Relaxed structures: TiW4Si10

The amount of Cr in TiW4Si10 was varied, by putting it in place of one W atom (site 1 of 2) in cells of 30 and 15 atoms. In each cell the atoms and the lattice relaxed.

TiW4Si10 (I4/mmm), relaxed in LDA (VASP):
{"group": "I4/mmm", "cell": {"a": 3.184, "c": 39.351}, "sites": [["Si", "4e", 0, 0, 0.0671], ["Si", "4e", 0, 0, 0.1336], ["Si", "4e", 0, 0, 0.2668], ["Si", "4e", 0, 0, 0.3327], ["Si", "4e", 0, 0, 0.466], ["Ti", "2a", 0, 0, 0], ["W", "4e", 0, 0, 0.2004], ["W", "4e", 0, 0, 0.3987]]}

Cr substituting for W (site 1 of 2) in TiW4Si10 (I4/mmm), 12.5% Cr, relaxed in r2SCAN (our DFT code):
30
Lattice="-3.1921 3.1921 0 -3.1921 -3.1921 0 -1.596 -1.596 19.6669" pbc="T T T"
Ti -3.192 -3.192 0.01
Ti -3.192 0 0.009
Si -4.788 -1.596 1.379
Si -1.596 -1.596 1.379
Si -3.192 -3.192 2.69
Si -3.192 0 2.678
W -4.788 -1.596 4.024
W -1.596 -1.596 4.024
Si -3.192 -3.192 5.339
Si -3.192 0 5.291
Si -4.788 -1.596 6.634
Si -1.596 -1.596 6.634
Cr -3.192 -3.192 7.889
W -3.192 0 7.887
Si -4.788 -1.596 9.132
Si -1.596 -1.596 9.132
Si -3.192 -3.192 10.42
Si -3.192 0 10.468
W -4.788 -1.596 11.75
W -1.596 -1.596 11.75
Si -3.192 -3.192 13.043
Si -3.192 0 13.054
Si -4.788 -1.596 14.381
Si -1.596 -1.596 14.381
W -3.192 -3.192 15.662
W -3.192 0 15.663
Si -4.788 -1.596 17.007
Si -1.596 -1.596 17.007
Si -3.192 -3.192 18.309
Si -3.192 0 18.309

Cr substituting for W (site 1 of 2) in TiW4Si10 (I4/mmm), 12.5% Cr, relaxed in PBEsol (our DFT code):
30
Lattice="-3.1837 3.1837 0 -3.1837 -3.1837 0 -1.5919 -1.5919 19.6706" pbc="T T T"
Ti -3.184 -3.184 0.01
Ti -3.184 0 0.009
Si -4.776 -1.592 1.364
Si -1.592 -1.592 1.364
Si -3.184 -3.184 2.679
Si -3.184 0 2.665
W -4.776 -1.592 4.019
W -1.592 -1.592 4.019
Si -3.184 -3.184 5.337
Si -3.184 0 5.286
Si -4.776 -1.592 6.629
Si -1.592 -1.592 6.629
Cr -3.184 -3.184 7.889
W -3.184 0 7.886
Si -4.776 -1.592 9.135
Si -1.592 -1.592 9.135
Si -3.184 -3.184 10.418
Si -3.184 0 10.47
W -4.776 -1.592 11.753
W -1.592 -1.592 11.753
Si -3.184 -3.184 13.052
Si -3.184 0 13.064
Si -4.776 -1.592 14.389
Si -1.592 -1.592 14.389
W -3.184 -3.184 15.671
W -3.184 0 15.673
Si -4.776 -1.592 17.022
Si -1.592 -1.592 17.022
Si -3.184 -3.184 18.329
Si -3.184 0 18.329

Cr substituting for W (site 1 of 2) in TiW4Si10 (I4/mmm), 12.5% Cr, relaxed in r2SCAN+SOC (our DFT code):
30
Lattice="-3.192 3.192 0 -3.192 -3.192 0 -1.596 -1.596 19.6578" pbc="T T T"
Ti -3.192 -3.192 0.01
Ti -3.192 0 0.009
Si -4.788 -1.596 1.378
Si -1.596 -1.596 1.378
Si -3.192 -3.192 2.688
Si -3.192 0 2.675
W -4.788 -1.596 4.022
W -1.596 -1.596 4.022
Si -3.192 -3.192 5.336
Si -3.192 0 5.288
Si -4.788 -1.596 6.631
Si -1.596 -1.596 6.631
Cr -3.192 -3.192 7.885
W -3.192 0 7.884
Si -4.788 -1.596 9.129
Si -1.596 -1.596 9.129
Si -3.192 -3.192 10.414
Si -3.192 0 10.463
W -4.788 -1.596 11.744
W -1.596 -1.596 11.744
Si -3.192 -3.192 13.037
Si -3.192 0 13.049
Si -4.788 -1.596 14.375
Si -1.596 -1.596 14.375
W -3.192 -3.192 15.654
W -3.192 0 15.655
Si -4.788 -1.596 17
Si -1.596 -1.596 17
Si -3.192 -3.192 18.301
Si -3.192 0 18.301

Cr substituting for W (site 1 of 2) in TiW4Si10 (I4/mmm), 12.5% Cr, relaxed in HSE06 (our DFT code):
30
Lattice="-3.1857 3.1857 0 -3.1858 -3.1858 0 -1.5929 -1.5929 19.6548" pbc="T T T"
Ti -3.186 -3.186 0.01
Ti -3.186 0 0.009
Si -4.779 -1.593 1.378
Si -1.593 -1.593 1.378
Si -3.186 -3.186 2.696
Si -3.186 0 2.683
W -4.779 -1.593 4.021
W -1.593 -1.593 4.021
Si -3.186 -3.186 5.332
Si -3.186 0 5.29
Si -4.779 -1.593 6.638
Si -1.593 -1.593 6.638
Cr -3.186 -3.186 7.885
W -3.186 0 7.883
Si -4.779 -1.593 9.12
Si -1.593 -1.593 9.12
Si -3.186 -3.186 10.417
Si -3.186 0 10.459
W -4.779 -1.593 11.741
W -1.593 -1.593 11.741
Si -3.186 -3.186 13.031
Si -3.186 0 13.042
Si -4.779 -1.593 14.373
Si -1.593 -1.593 14.373
W -3.186 -3.186 15.653
W -3.186 0 15.654
Si -4.779 -1.593 16.991
Si -1.593 -1.593 16.991
Si -3.186 -3.186 18.299
Si -3.186 0 18.299

Cr substituting for W (site 1 of 2) in TiW4Si10 (I4/mmm), 25% Cr, relaxed in r2SCAN (our DFT code):
15
Lattice="0 -3.1766 0 -3.1766 0 0 1.5883 -1.5883 -19.5856" pbc="T T T"
Ti -1.588 -1.588 -19.564
Si 0 -3.177 -18.178
Si -1.588 -1.588 -16.879
W 0 -3.177 -15.537
Si -1.588 -1.588 -14.229
Si 0 -3.177 -12.935
Cr -1.588 -1.588 -11.728
Si 0 -3.177 -10.532
Si -1.588 -1.588 -9.246
W 0 -3.177 -7.923
Si -1.588 -1.588 -6.624
Si 0 -3.177 -5.29
W -1.588 -1.588 -4.004
Si 0 -3.177 -2.655
Si -1.588 -1.588 -1.361

Cr substituting for W (site 1 of 2) in TiW4Si10 (I4/mmm), 25% Cr, relaxed in PBEsol (our DFT code):
15
Lattice="0 -3.1688 0 -3.1688 0 0 1.5844 -1.5844 -19.5915" pbc="T T T"
Ti -1.584 -1.584 -19.569
Si 0 -3.169 -18.199
Si -1.584 -1.584 -16.896
W 0 -3.169 -15.548
Si -1.584 -1.584 -14.237
Si 0 -3.169 -12.944
Cr -1.584 -1.584 -11.734
Si 0 -3.169 -10.535
Si -1.584 -1.584 -9.25
W 0 -3.169 -7.924
Si -1.584 -1.584 -6.62
Si 0 -3.169 -5.287
W -1.584 -1.584 -3.998
Si 0 -3.169 -2.645
Si -1.584 -1.584 -1.346

Cr substituting for W (site 1 of 2) in TiW4Si10 (I4/mmm), 25% Cr, relaxed in LDA (VASP):
15
Lattice="0 -3.1577 0 -3.1577 0 0 1.5788 -1.5788 -19.516" pbc="T T T"
Ti -1.579 -1.579 -19.493
Si 0 -3.158 -18.136
Si -1.579 -1.579 -16.833
W 0 -3.158 -15.49
Si -1.579 -1.579 -14.183
Si 0 -3.158 -12.893
Cr -1.579 -1.579 -11.691
Si 0 -3.158 -10.498
Si -1.579 -1.579 -9.215
W 0 -3.158 -7.894
Si -1.579 -1.579 -6.596
Si 0 -3.158 -5.263
W -1.579 -1.579 -3.98
Si 0 -3.158 -2.631
Si -1.579 -1.579 -1.333

Cr substituting for W (site 1 of 2) in TiW4Si10 (I4/mmm), 25% Cr, relaxed in r2SCAN+SOC (our DFT code):
15
Lattice="0 -3.1764 0 -3.1764 0 0 1.5882 -1.5882 -19.5799" pbc="T T T"
Ti -1.588 -1.588 -19.558
Si 0 -3.176 -18.173
Si -1.588 -1.588 -16.876
W 0 -3.176 -15.533
Si -1.588 -1.588 -14.225
Si 0 -3.176 -12.931
Cr -1.588 -1.588 -11.725
Si 0 -3.176 -10.529
Si -1.588 -1.588 -9.243
W 0 -3.176 -7.92
Si -1.588 -1.588 -6.622
Si 0 -3.176 -5.288
W -1.588 -1.588 -4.003
Si 0 -3.176 -2.653
Si -1.588 -1.588 -1.36

Cr substituting for W (site 1 of 2) in TiW4Si10 (I4/mmm), 25% Cr, relaxed in HSE06 (our DFT code):
15
Lattice="0 -3.1695 0 -3.1695 0 0 1.5848 -1.5848 -19.5661" pbc="T T T"
Ti -1.585 -1.585 -19.543
Si 0 -3.17 -18.158
Si -1.585 -1.585 -16.852
W 0 -3.17 -15.519
Si -1.585 -1.585 -14.214
Si 0 -3.17 -12.911
Cr -1.585 -1.585 -11.716
Si 0 -3.17 -10.532
Si -1.585 -1.585 -9.237
W 0 -3.17 -7.919
Si -1.585 -1.585 -6.624
Si 0 -3.17 -5.285
W -1.585 -1.585 -4.001
Si 0 -3.17 -2.658
Si -1.585 -1.585 -1.359
